Relaxed structures: Cmcm InVO4(010) on P63/mmc CuScO2(10-10)

2 cells of InVO4(010) on 2 of CuScO2(10-10), with [001] along [1-210]; the film is strained by −1.1% and −3.0% in the plane and +2.4% along its normal. The learned potential PET-MAD placed the film on the substrate, for up to three pairs of terminations. DFT then relaxed up to 6 Å on each side of the interface, with the rest of the substrate held and the rest of the film rigid, and the same atoms of each slab alone.

The interface (28 Cu, 20 In, 136 O, 28 Sc and 20 V atoms), relaxed in r2SCAN+rVV10:
232
Lattice="6.4243 0 0 0 11.3781 0 0 0 56" pbc="T T F"
O 1.606 1.024 7.593
O 4.818 1.024 7.593
Cu 1.605 2.839 7.633
Cu 4.817 2.839 7.633
O 1.598 4.655 7.601
O 4.81 4.655 7.601
Sc 3.211 0.205 8.466
Sc 6.424 0.205 8.466
Sc 3.204 5.48 8.468
Sc 6.416 5.48 8.468
O 1.606 6.707 9.322
O 4.818 6.707 9.322
O 1.609 10.358 9.324
O 4.822 10.358 9.324
Cu 1.608 8.532 9.464
Cu 4.82 8.532 9.464
O 0.001 1.018 10.328
O 3.213 1.018 10.328
Cu 0 2.844 10.332
Cu 3.212 2.844 10.332
O 3.21 4.671 10.331
O 6.422 4.671 10.331
Sc 1.604 5.744 11.202
Sc 4.816 5.744 11.202
Sc 1.607 11.324 11.201
Sc 4.819 11.324 11.201
O 3.211 6.718 12.137
O 6.423 6.718 12.137
Cu 0 8.534 12.107
Cu 3.212 8.534 12.107
O 0.001 10.351 12.137
O 3.213 10.351 12.137
O 1.606 1.02 13.039
O 4.818 1.02 13.039
Cu 1.606 2.845 13.039
Cu 4.818 2.845 13.039
O 1.606 4.669 13.039
O 4.818 4.669 13.039
Sc 0 0 13.966
Sc 3.212 0 13.966
Sc 0 5.689 13.966
Sc 3.212 5.689 13.966
O 1.606 6.709 14.894
O 4.818 6.709 14.894
Cu 1.606 8.534 14.894
Cu 4.818 8.534 14.894
O 1.606 10.358 14.894
O 4.818 10.358 14.894
O 0 1.02 15.821
O 3.212 1.02 15.821
Cu 0 2.845 15.821
Cu 3.212 2.845 15.821
O 0 4.669 15.821
O 3.212 4.669 15.821
Sc 1.606 0 16.748
Sc 4.818 0 16.748
Sc 1.606 5.689 16.748
Sc 4.818 5.689 16.748
O 0 6.709 17.675
O 3.212 6.709 17.675
Cu 0 8.534 17.675
Cu 3.212 8.534 17.675
O 0 10.358 17.675
O 3.212 10.358 17.675
O 1.606 1.02 18.603
O 4.818 1.02 18.603
Cu 1.606 2.845 18.603
Cu 4.818 2.845 18.603
O 1.606 4.669 18.603
O 4.818 4.669 18.603
Sc 0 0 19.53
Sc 3.212 0 19.53
Sc 0 5.689 19.53
Sc 3.212 5.689 19.53
O 1.606 6.709 20.457
O 4.818 6.709 20.457
Cu 1.606 8.534 20.457
Cu 4.818 8.534 20.457
O 1.606 10.358 20.457
O 4.818 10.358 20.457
O 0.004 1.034 21.36
O 3.208 1.034 21.36
Cu 0.012 2.854 21.405
Cu 3.2 2.854 21.405
O 0.01 4.676 21.386
O 3.203 4.676 21.386
Sc 1.606 0.023 22.297
Sc 4.818 0.039 22.307
Sc 1.607 5.71 22.292
Sc 4.819 5.667 22.318
O 3.224 6.729 23.204
O 6.414 6.729 23.204
Cu 3.251 8.558 23.235
Cu 6.387 8.558 23.235
O 0.002 10.38 23.219
O 3.211 10.38 23.22
Cu 1.607 2.867 24.019
Cu 4.819 2.894 24.031
O 1.606 1.058 24.122
O 4.818 1.076 24.095
O 1.607 4.679 24.189
O 4.819 4.711 24.202
Sc 0.018 0.016 25.078
Sc 3.195 0.017 25.079
Sc 0.061 5.769 25.07
Sc 3.153 5.769 25.07
Cu 4.819 8.679 25.567
O 1.607 6.873 25.709
O 4.82 6.892 25.877
Cu 1.606 8.652 25.863
O 4.819 10.443 25.9
O 1.606 10.431 25.991
O 3.447 1.306 26.77
O 6.194 1.306 26.768
O 3.451 5.141 27.119
O 6.191 5.141 27.118
V 4.822 6.143 27.604
V 4.821 1.082 27.657
O 4.824 8.017 28.308
O 4.823 10.916 28.631
O 4.823 2.541 28.704
In 3.259 9.452 28.74
In 6.389 9.453 28.738
In 0.001 3.897 28.939
In 3.219 3.897 28.939
O 1.612 8.104 28.908
O 1.61 2.466 28.981
O 1.611 10.854 28.971
O 1.61 5.228 29.192
O 4.821 5.405 29.21
V 1.611 0.962 29.977
V 1.611 6.733 30.074
O 3.488 9.482 30.903
O 6.159 9.495 30.902
O 0.279 0.96 30.957
O 2.943 0.955 30.956
O 0.259 6.757 31.017
O 2.964 6.75 31.017
O 3.427 3.768 31.053
O 6.221 3.783 31.054
V 4.824 3.815 31.939
V 4.824 9.502 31.882
O 4.837 2.375 32.932
O 4.81 5.26 32.934
O 4.837 8.064 32.932
O 4.81 10.95 32.934
In 0.006 0.975 33.127
In 3.219 0.972 33.125
In 0.006 6.664 33.127
In 3.219 6.661 33.125
O 1.626 2.374 33.321
O 1.597 5.261 33.321
O 1.626 8.063 33.321
O 1.597 10.95 33.321
V 1.61 3.818 34.345
V 1.61 9.507 34.345
O 3.486 0.917 35.257
O 6.162 1.022 35.258
O 0.273 3.763 35.32
O 2.947 3.876 35.319
O 3.486 6.606 35.257
O 6.162 6.711 35.258
O 0.273 9.452 35.32
O 2.947 9.565 35.319
V 4.823 0.974 36.231
V 4.823 6.663 36.231
O 4.81 2.416 37.258
O 4.837 5.219 37.257
O 4.81 8.105 37.258
O 4.837 10.908 37.257
In 3.219 3.817 37.45
In 3.219 9.506 37.45
In 0.006 3.819 37.452
In 0.006 9.508 37.452
O 1.597 2.417 37.645
O 1.626 5.218 37.646
O 1.597 8.106 37.645
O 1.626 10.907 37.646
V 1.61 0.973 38.67
V 1.61 6.662 38.67
O 0.273 0.919 39.645
O 2.947 1.032 39.644
O 3.486 3.761 39.582
O 6.162 3.867 39.583
O 0.273 6.608 39.645
O 2.947 6.721 39.644
O 3.486 9.45 39.582
O 6.162 9.556 39.583
V 4.823 3.818 40.556
V 4.823 9.507 40.556
O 4.837 2.375 41.581
O 4.81 5.26 41.583
O 4.837 8.064 41.581
O 4.81 10.95 41.583
In 0.006 0.975 41.776
In 3.219 0.972 41.775
In 0.006 6.664 41.776
In 3.219 6.661 41.775
O 1.626 2.374 41.97
O 1.597 5.261 41.97
O 1.626 8.063 41.97
O 1.597 10.95 41.97
V 1.611 3.818 42.97
V 1.611 9.507 42.97
O 3.493 0.977 43.947
O 6.156 0.971 43.946
O 0.237 3.808 43.888
O 2.986 3.827 43.887
O 3.493 6.666 43.947
O 6.156 6.66 43.946
O 0.237 9.498 43.888
O 2.986 9.516 43.887
V 4.824 0.971 44.929
V 4.824 6.66 44.929
O 4.822 2.455 45.939
O 4.822 5.173 45.937
O 4.822 8.144 45.939
O 4.822 10.862 45.937
In 0.041 3.815 46.008
In 3.179 3.813 46.008
In 0.041 9.504 46.008
In 3.179 9.502 46.008
O 1.609 2.482 46.342
O 1.609 8.171 46.342
O 1.613 5.137 46.365
O 1.613 10.826 46.365
V 1.599 0.973 47.439
V 1.599 6.662 47.439
O 0.253 0.975 48.317
O 0.253 6.664 48.317
O 2.918 0.981 48.358
O 2.918 6.67 48.358

The strained slab of Cmcm InVO4(010) alone (20 In, 80 O and 20 V atoms), relaxed in r2SCAN+rVV10:
120
Lattice="6.4243 0 0 0 11.3781 0 0 0 35.84" pbc="T T F"
O 5.952 0.829 7.013
O 3.527 6.317 7.188
O 3.316 0.656 7.338
O 6.112 5.543 7.622
V 4.737 0.933 8.047
V 4.755 6.403 8.193
O 4.886 8.173 8.813
O 4.73 2.641 8.863
In 6.264 4.029 9.173
O 4.892 10.871 9.245
O 1.667 8.133 9.428
In 0.001 9.476 9.433
In 3.296 9.537 9.354
O 1.435 2.454 9.465
O 1.608 10.855 9.488
In 3.112 3.723 9.59
O 1.573 5.182 9.624
O 4.434 5.335 9.572
V 1.531 0.979 10.473
V 1.62 6.689 10.525
O 2.877 1.016 11.446
O 6.03 3.799 11.356
O 0.22 0.927 11.478
O 0.264 6.728 11.477
O 2.932 6.701 11.524
O 3.492 9.469 11.475
O 6.229 9.47 11.544
O 3.303 3.744 11.685
V 4.781 3.807 12.431
V 4.838 9.495 12.439
O 4.842 2.367 13.443
O 4.815 5.253 13.445
O 4.842 8.056 13.443
O 4.815 10.942 13.445
In 0.011 0.967 13.638
In 3.224 0.965 13.637
In 0.011 6.656 13.638
In 3.224 6.654 13.637
O 1.631 2.366 13.832
O 1.602 5.253 13.832
O 1.631 8.055 13.832
O 1.602 10.943 13.832
V 1.615 3.81 14.856
V 1.615 9.499 14.856
O 3.491 0.909 15.768
O 6.167 1.014 15.77
O 0.278 3.755 15.832
O 2.953 3.869 15.831
O 3.491 6.598 15.768
O 6.167 6.703 15.77
O 0.278 9.444 15.832
O 2.953 9.558 15.831
V 4.828 0.966 16.742
V 4.828 6.655 16.742
O 4.815 2.408 17.77
O 4.842 5.211 17.768
O 4.815 8.097 17.77
O 4.842 10.9 17.768
In 0.011 3.811 17.963
In 3.224 3.809 17.961
In 0.011 9.5 17.963
In 3.224 9.498 17.961
O 1.602 2.409 18.156
O 1.631 5.21 18.157
O 1.602 8.098 18.156
O 1.631 10.899 18.157
V 1.615 0.966 19.181
V 1.615 6.654 19.181
O 3.491 3.753 20.093
O 6.167 3.859 20.094
O 3.491 9.443 20.093
O 6.167 9.548 20.094
O 0.278 0.911 20.156
O 2.953 1.024 20.155
O 0.278 6.6 20.156
O 2.953 6.713 20.155
V 4.828 3.81 21.067
V 4.828 9.499 21.067
O 4.842 2.367 22.092
O 4.815 5.253 22.094
O 4.842 8.056 22.092
O 4.815 10.942 22.094
In 0.011 0.967 22.288
In 3.224 0.965 22.286
In 0.011 6.656 22.288
In 3.224 6.654 22.286
O 1.631 2.366 22.481
O 1.602 5.253 22.481
O 1.631 8.055 22.481
O 1.602 10.943 22.481
V 1.616 3.81 23.481
V 1.616 9.499 23.481
O 0.242 3.801 24.399
O 2.991 3.819 24.398
O 0.242 9.49 24.399
O 2.991 9.508 24.398
O 3.498 0.969 24.458
O 6.161 0.964 24.458
O 3.498 6.658 24.458
O 6.161 6.653 24.458
V 4.829 0.963 25.44
V 4.829 6.652 25.44
O 4.827 5.165 26.448
O 4.827 10.854 26.448
O 4.827 2.447 26.45
In 0.046 3.807 26.52
In 3.184 3.805 26.519
O 4.827 8.136 26.45
In 0.046 9.496 26.52
In 3.184 9.494 26.519
O 1.614 2.475 26.854
O 1.618 5.129 26.876
O 1.614 8.164 26.854
O 1.618 10.818 26.876
V 1.605 0.965 27.95
V 1.605 6.654 27.95
O 0.258 0.967 28.828
O 0.258 6.656 28.828
O 2.923 0.973 28.87
O 2.923 6.662 28.87
